Relaxed structures from a DFT study of the reaction SiH4 → SiH3* + H* (dissociative adsorption) on bare W(110)

They can include metastable forms and reference structures, such as a clean host or a free molecule. Learned potentials proposed many of the starting structures, and made any amorphous part.

A slab (H4SiW64), relaxed in r2SCAN+rVV10 with the first 32 atoms held:
69
Lattice="10.9511 0 0 -3.6504 10.3248 0 0 0 25" pbc="T T F"
W 0.913 1.291 6
W 3.65 1.291 6
W 6.388 1.291 6
W 9.126 1.291 6
W 0 3.872 6
W 2.738 3.872 6
W 5.475 3.872 6
W 8.213 3.872 6
W -0.913 6.453 6
W 1.825 6.453 6
W 4.563 6.453 6
W 7.301 6.453 6
W -1.825 9.034 6
W 0.913 9.034 6
W 3.65 9.034 6
W 6.388 9.034 6
W 0 0 8.235
W 2.738 0 8.235
W 5.476 0 8.235
W 8.213 0 8.235
W -0.913 2.581 8.235
W 1.825 2.581 8.235
W 4.563 2.581 8.235
W 7.301 2.581 8.235
W -1.825 5.162 8.235
W 0.913 5.162 8.235
W 3.65 5.162 8.235
W 6.388 5.162 8.235
W -2.738 7.744 8.235
W 0 7.744 8.235
W 2.738 7.744 8.235
W 5.475 7.744 8.235
W 0.911 1.293 10.473
W 3.654 1.277 10.48
W 6.38 1.296 10.465
W 9.119 1.295 10.486
W 0.007 3.869 10.475
W 2.749 3.864 10.483
W 5.489 3.874 10.48
W 8.23 3.885 10.458
W 1.83 6.448 10.475
W -0.912 6.452 10.485
W 4.56 6.454 10.473
W 7.296 6.46 10.483
W -1.833 9.037 10.483
W 0.906 9.014 10.458
W 3.644 9.039 10.486
W 6.382 9.038 10.479
W 2.714 0 12.624
W 10.935 0 12.647
W -0.889 2.576 12.643
W -1.822 5.166 12.628
W 0.917 5.16 12.638
W 6.38 5.185 12.624
W -0.003 7.74 12.627
W 2.751 7.724 12.643
W 8.21 7.745 12.647
W 5.469 7.759 12.647
W 1.81 2.581 12.652
W 4.505 2.622 12.714
W 7.334 2.601 12.687
W 3.646 5.177 12.652
W 1.817 10.287 12.688
W 4.578 10.315 12.663
Si 6.007 1.561 14.542
H 7.228 2.813 14.481
H 1.585 10.317 14.483
H 4.58 2.57 14.553
H 6.12 1.48 16.014

A slab (H4SiW64), relaxed in r2SCAN+rVV10 with the first 32 atoms held:
69
Lattice="10.9511 0 0 -3.6504 10.3248 0 0 0 25" pbc="T T F"
W 0.913 1.291 6
W 3.65 1.291 6
W 6.388 1.291 6
W 9.126 1.291 6
W 0 3.872 6
W 2.738 3.872 6
W 5.476 3.872 6
W 8.213 3.872 6
W -0.913 6.453 6
W 1.825 6.453 6
W 4.563 6.453 6
W 7.301 6.453 6
W -1.825 9.034 6
W 0.913 9.034 6
W 3.65 9.034 6
W 6.388 9.034 6
W 0 0 8.235
W 2.738 0 8.235
W 5.476 0 8.235
W 8.213 0 8.235
W -0.913 2.581 8.235
W 1.825 2.581 8.235
W 4.563 2.581 8.235
W 7.301 2.581 8.235
W -1.825 5.162 8.235
W 0.913 5.162 8.235
W 3.65 5.162 8.235
W 6.388 5.162 8.235
W -2.738 7.744 8.235
W 0 7.744 8.235
W 2.738 7.744 8.235
W 5.476 7.744 8.235
W 0.915 1.277 10.481
W 3.643 1.296 10.465
W 6.381 1.295 10.486
W 9.124 1.293 10.473
W 0.011 3.864 10.483
W 2.751 3.873 10.48
W 5.492 3.885 10.458
W 8.22 3.869 10.475
W -0.908 6.448 10.475
W 1.822 6.455 10.473
W 4.558 6.46 10.483
W 7.302 6.452 10.485
W -1.832 9.014 10.458
W 0.906 9.039 10.486
W 3.645 9.038 10.48
W 6.38 9.037 10.483
W 8.197 0.002 12.648
W 10.927 -0.001 12.625
W 7.324 2.576 12.643
W -1.821 5.16 12.638
W 3.643 5.185 12.625
W 6.391 5.165 12.627
W 0.013 7.724 12.643
W 5.473 7.745 12.647
W 8.211 7.739 12.628
W 2.732 7.759 12.648
W 1.767 2.622 12.714
W 4.596 2.602 12.687
W 10.024 2.58 12.653
W 0.909 5.177 12.652
W -0.921 10.287 12.687
W 1.839 10.315 12.663
Si 3.27 1.559 14.542
H 4.488 2.814 14.481
H -1.157 10.317 14.481
H 1.844 2.569 14.553
H 3.384 1.477 16.014

A slab (H4SiW64), relaxed in r2SCAN+rVV10 with the first 32 atoms held:
69
Lattice="10.9511 0 0 -3.6504 10.3248 0 0 0 25" pbc="T T F"
W 0.913 1.291 6
W 3.65 1.291 6
W 6.388 1.291 6
W 9.126 1.291 6
W 0 3.872 6
W 2.738 3.872 6
W 5.475 3.872 6
W 8.213 3.872 6
W -0.913 6.453 6
W 1.825 6.453 6
W 4.563 6.453 6
W 7.301 6.453 6
W -1.825 9.034 6
W 0.913 9.034 6
W 3.65 9.034 6
W 6.388 9.034 6
W 0 0 8.235
W 2.738 0 8.235
W 5.476 0 8.235
W 8.213 0 8.235
W -0.913 2.581 8.235
W 1.825 2.581 8.235
W 4.563 2.581 8.235
W 7.301 2.581 8.235
W -1.825 5.162 8.235
W 0.913 5.162 8.235
W 3.65 5.162 8.235
W 6.388 5.162 8.235
W -2.738 7.744 8.235
W 0 7.744 8.235
W 2.738 7.744 8.235
W 5.475 7.744 8.235
W 0.904 1.291 10.474
W 3.634 1.277 10.455
W 6.375 1.291 10.479
W 9.115 1.301 10.486
W 0.004 3.869 10.473
W 2.747 3.867 10.486
W 5.488 3.871 10.472
W 8.217 3.887 10.48
W -0.907 6.45 10.485
W 1.831 6.448 10.48
W 4.566 6.45 10.486
W 7.31 6.478 10.458
W -1.825 9.04 10.48
W 0.915 9.027 10.481
W 3.653 9.035 10.473
W 6.383 9.04 10.475
W 1.802 2.586 12.64
W -1.791 5.151 12.645
W 0.931 5.16 12.646
W 0.002 7.732 12.645
W 2.735 7.736 12.649
W 8.196 7.746 12.646
W 5.439 7.767 12.646
W -0.923 10.313 12.62
W 1.826 10.307 12.621
W 7.289 10.314 12.637
W 7.35 2.542 12.73
W -0.895 2.584 12.653
W 4.531 2.564 12.675
W 3.653 5.184 12.674
W 6.39 5.209 12.68
W 4.56 10.321 12.653
H 7.854 6.073 13.73
H 4.579 2.543 14.512
Si 5.886 3.629 14.536
H 7.247 2.512 14.557
H 5.855 3.754 16.013

A slab (H4SiW64), relaxed in r2SCAN+rVV10 with the first 32 atoms held:
69
Lattice="10.9511 0 0 -3.6504 10.3248 0 0 0 25" pbc="T T F"
W 0.913 1.291 6
W 3.65 1.291 6
W 6.388 1.291 6
W 9.126 1.291 6
W 0 3.872 6
W 2.738 3.872 6
W 5.475 3.872 6
W 8.213 3.872 6
W -0.913 6.453 6
W 1.825 6.453 6
W 4.563 6.453 6
W 7.301 6.453 6
W -1.825 9.034 6
W 0.913 9.034 6
W 3.65 9.034 6
W 6.388 9.034 6
W 0 0 8.235
W 2.738 0 8.235
W 5.476 0 8.235
W 8.213 0 8.235
W -0.913 2.581 8.235
W 1.825 2.581 8.235
W 4.563 2.581 8.235
W 7.301 2.581 8.235
W -1.825 5.162 8.235
W 0.913 5.162 8.235
W 3.65 5.162 8.235
W 6.388 5.162 8.235
W -2.738 7.744 8.235
W 0 7.744 8.235
W 2.738 7.744 8.235
W 5.475 7.744 8.235
W 0.913 1.294 10.476
W 3.659 1.281 10.486
W 6.383 1.305 10.473
W 9.124 1.292 10.483
W 0.006 3.871 10.476
W 2.752 3.863 10.489
W 5.49 3.879 10.483
W 8.233 3.888 10.455
W 1.827 6.447 10.471
W -0.91 6.455 10.482
W 4.559 6.456 10.476
W 7.3 6.457 10.481
W -1.834 9.036 10.482
W 0.902 9.011 10.45
W 3.641 9.041 10.483
W 6.381 9.039 10.481
W 2.719 0.002 12.625
W 10.94 -0.001 12.646
W -0.898 2.57 12.649
W 9.113 5.142 12.63
W 0.914 5.153 12.636
W 3.63 5.184 12.649
W -0.008 7.736 12.62
W 2.752 7.717 12.637
W 8.206 7.73 12.643
W 5.461 7.765 12.642
W 8.225 0.008 12.678
W 1.818 2.58 12.652
W 7.35 2.6 12.653
W 6.402 5.175 12.652
W 1.809 10.276 12.664
W 4.527 2.585 12.788
H 4.904 4.311 13.745
Si 6.122 1.515 14.524
H 1.77 10.279 14.492
H 4.519 2.323 14.584
H 6.253 1.499 16.002

A slab (H4SiW64), relaxed in r2SCAN+rVV10 with the first 32 atoms held:
69
Lattice="10.9511 0 0 -3.6504 10.3248 0 0 0 25" pbc="T T F"
W 0.913 1.291 6
W 3.65 1.291 6
W 6.388 1.291 6
W 9.126 1.291 6
W 0 3.872 6
W 2.738 3.872 6
W 5.475 3.872 6
W 8.213 3.872 6
W -0.913 6.453 6
W 1.825 6.453 6
W 4.563 6.453 6
W 7.301 6.453 6
W -1.825 9.034 6
W 0.913 9.034 6
W 3.65 9.034 6
W 6.388 9.034 6
W 0 0 8.235
W 2.738 0 8.235
W 5.476 0 8.235
W 8.213 0 8.235
W -0.913 2.581 8.235
W 1.825 2.581 8.235
W 4.563 2.581 8.235
W 7.301 2.581 8.235
W -1.825 5.162 8.235
W 0.913 5.162 8.235
W 3.65 5.162 8.235
W 6.388 5.162 8.235
W -2.738 7.744 8.235
W 0 7.744 8.235
W 2.738 7.744 8.235
W 5.475 7.744 8.235
W 0.901 1.276 10.46
W 3.639 1.292 10.483
W 6.378 1.298 10.482
W 9.121 1.293 10.479
W 0.007 3.867 10.487
W 2.743 3.868 10.459
W 5.47 3.88 10.491
W 8.214 3.87 10.473
W -0.906 6.448 10.476
W 1.828 6.447 10.487
W 4.571 6.47 10.462
W 7.306 6.453 10.48
W -1.822 9.026 10.483
W 0.912 9.034 10.472
W 3.646 9.04 10.479
W 6.388 9.034 10.486
W 5.473 0.006 12.645
W 8.205 0.008 12.641
W 10.01 2.581 12.638
W -1.807 5.148 12.639
W 6.399 5.176 12.645
W 0.01 7.737 12.643
W 5.475 7.746 12.63
W 8.212 7.736 12.638
W 2.725 7.771 12.64
W -0.897 10.316 12.628
W 7.299 10.318 12.63
W 1.8 2.559 12.699
W 4.554 2.57 12.729
W 7.3 2.577 12.657
W 0.892 5.177 12.664
W 3.642 5.218 12.698
H 6.044 3.461 13.768
H 1.611 2.569 14.495
H 3.645 5.334 14.501
Si 2.96 3.711 14.555
H 2.921 3.745 16.033

A slab (H4SiW64), relaxed in r2SCAN+rVV10 with the first 32 atoms held:
69
Lattice="10.9511 0 0 -3.6504 10.3248 0 0 0 25" pbc="T T F"
W 0.913 1.291 6
W 3.65 1.291 6
W 6.388 1.291 6
W 9.126 1.291 6
W 0 3.872 6
W 2.738 3.872 6
W 5.476 3.872 6
W 8.213 3.872 6
W -0.913 6.453 6
W 1.825 6.453 6
W 4.563 6.453 6
W 7.301 6.453 6
W -1.825 9.034 6
W 0.913 9.034 6
W 3.65 9.034 6
W 6.388 9.034 6
W 0 0 8.235
W 2.738 0 8.235
W 5.476 0 8.235
W 8.213 0 8.235
W -0.913 2.581 8.235
W 1.825 2.581 8.235
W 4.563 2.581 8.235
W 7.301 2.581 8.235
W -1.825 5.162 8.235
W 0.913 5.162 8.235
W 3.65 5.162 8.235
W 6.388 5.162 8.235
W -2.738 7.744 8.235
W 0 7.744 8.235
W 2.738 7.744 8.235
W 5.476 7.744 8.235
W 0.924 1.285 10.486
W 3.665 1.286 10.47
W 6.391 1.305 10.477
W 9.13 1.287 10.475
W 0.008 3.869 10.48
W 2.741 3.871 10.486
W 5.486 3.895 10.457
W 8.222 3.869 10.482
W -0.909 6.445 10.481
W 1.827 6.454 10.472
W 4.558 6.456 10.477
W 7.306 6.454 10.481
W -1.843 9.02 10.455
W 0.9 9.035 10.481
W 3.639 9.042 10.487
W 6.381 9.035 10.475
W 10.932 0.001 12.644
W -0.888 2.576 12.647
W 7.337 2.558 12.637
W 6.398 5.143 12.645
W 9.119 5.145 12.648
W 0.921 5.153 12.646
W 0.004 7.725 12.622
W 5.464 7.739 12.636
W 8.209 7.729 12.62
W 1.821 2.599 12.668
W 4.59 2.608 12.681
W 3.625 5.18 12.653
W 2.74 7.733 12.653
W -0.943 10.308 12.677
W 1.876 10.294 12.737
W 4.586 10.317 12.656
H 4.911 4.263 13.746
Si 4.076 1.047 14.541
H -0.898 10.297 14.512
H 1.761 10.218 14.561
H 4.031 1.176 16.018
